Relaxed crystal structures

Ag2Cu2O3 (I41/amd), relaxed in r2SCAN+U:
{"group": "I4_1/amd", "origin": 2, "cell": {"a": 5.885, "c": 10.716}, "sites": [["Ag", "8c", 0, 0, 0], ["Cu", "8d", 0, 0, 0.5], ["O", "8e", 0, 0.25, 0.1359], ["O", "4b", 0, 0.25, 0.375]]}

Cu2O(SO4) (Fddd), relaxed in r2SCAN+U:
{"group": "Fddd", "origin": 2, "cell": {"a": 7.224, "b": 8.855, "c": 11.095}, "sites": [["Cu", "16c", 0, 0, 0], ["S", "8b", 0.125, 0.125, 0.625], ["O", "8a", 0.125, 0.125, 0.125], ["O", "32h", 0.0095, 0.0257, 0.7005]]}

Cu2O(SeO4) (Fddd), relaxed in r2SCAN:
{"group": "Fddd", "origin": 2, "cell": {"a": 7.394, "b": 9.093, "c": 11.426}, "sites": [["Cu", "16c", 0, 0, 0], ["Se", "8b", 0.125, 0.125, 0.625], ["O", "8a", 0.125, 0.125, 0.125], ["O", "32h", 0.0019, 0.0137, 0.7057]]}
